Relaxed surfaces of YVO4 (I41/amd)

Miller indices refer to the conventional cell with roughly a = 7.1 Å, c = 6.3 Å. A slab's termination, or an adsorbate's site, needn't be the most stable one. Unless it was free, the lattice is the bulk crystal's, which may come from another functional.

A (100) slab (24 O, 6 V and 6 Y atoms), relaxed in r2SCAN+rVV10:
36
Lattice="6.2746 0 0 0 7.1037 0 0 0 25.0256" pbc="T T F"
O 2.756 1.776 7.705
O 3.518 5.328 7.705
O 5.049 0.472 8.846
O 5.049 3.08 8.846
O 1.225 4.024 8.846
O 1.225 6.631 8.846
V 3.908 1.776 8.898
V 2.367 5.328 8.898
Y 0.821 1.776 9.025
Y 5.454 5.328 9.025
O 2.86 1.776 10.279
O 3.414 5.328 10.279
O 0.319 1.776 11.204
O 5.956 5.328 11.204
O 4.415 0.463 12.513
Y 2.378 1.776 12.513
V 5.496 1.776 12.513
O 4.415 3.089 12.513
O 1.859 4.015 12.513
V 0.779 5.328 12.513
Y 3.897 5.328 12.513
O 1.859 6.641 12.513
O 0.319 1.776 13.821
O 5.956 5.328 13.821
O 2.86 1.776 14.747
O 3.414 5.328 14.747
Y 0.821 1.776 16.001
Y 5.454 5.328 16.001
V 3.908 1.776 16.127
V 2.367 5.328 16.127
O 5.049 0.472 16.179
O 5.049 3.08 16.179
O 1.225 4.024 16.179
O 1.225 6.631 16.179
O 2.756 1.776 17.32
O 3.518 5.328 17.32

A (310) slab (40 O, 10 V and 10 Y atoms), relaxed in r2SCAN+rVV10:
60
Lattice="6.2746 0 0 -3.1373 11.232 0 0 0 27.8961" pbc="T T F"
O -0.489 8.183 7.691
O 2.003 9.49 8.369
O 0.339 4.602 8.835
V 0.762 8.429 8.803
Y 3.9 8.329 9.002
O 1.818 7.088 9.203
O 4.316 6.216 9.495
O 5.886 1.247 9.963
V -0.792 5.006 9.968
Y 2.282 5.056 10.083
O -0.284 8.893 10.13
O 4.348 3.758 10.34
O 1.902 2.866 10.6
O 3.449 9.098 11.037
V 0.765 1.654 11.083
Y 3.949 1.705 11.206
O 0.253 5.441 11.272
O 1.917 0.41 11.45
O 1.282 10.795 11.885
O 2.803 5.758 12.142
Y -0.774 9.556 12.233
V 2.354 9.536 12.282
O -0.27 2.116 12.385
O 1.257 8.301 12.703
O -1.29 7.413 12.964
O 3.458 2.403 13.265
Y 0.751 6.181 13.388
V 3.908 6.17 13.382
O 3.447 9.955 13.514
O -1.282 4.927 13.798
O 1.282 4.058 14.098
O -0.309 10.263 14.383
Y -0.751 2.805 14.508
V 2.366 2.816 14.514
O 2.817 6.583 14.631
O 1.29 1.572 14.932
O 5.018 0.685 15.193
O 0.27 6.87 15.511
V 0.783 10.681 15.614
Y -2.363 10.662 15.664
O 3.472 3.227 15.754
O 1.855 9.423 16.011
O -1.917 8.576 16.446
O -0.253 3.545 16.625
Y 2.325 7.28 16.69
V -0.765 7.332 16.813
O -0.311 11.12 16.859
O 4.372 6.12 17.297
O 1.927 5.228 17.556
O 0.284 0.092 17.767
Y 3.992 3.929 17.813
V 0.792 3.98 17.929
O 0.389 7.738 17.933
O 1.958 2.769 18.402
O 4.456 1.898 18.693
Y 2.374 0.657 18.894
V 5.513 0.557 19.093
O -0.339 4.384 19.061
O 1.134 10.727 19.527
O 0.489 0.802 20.205
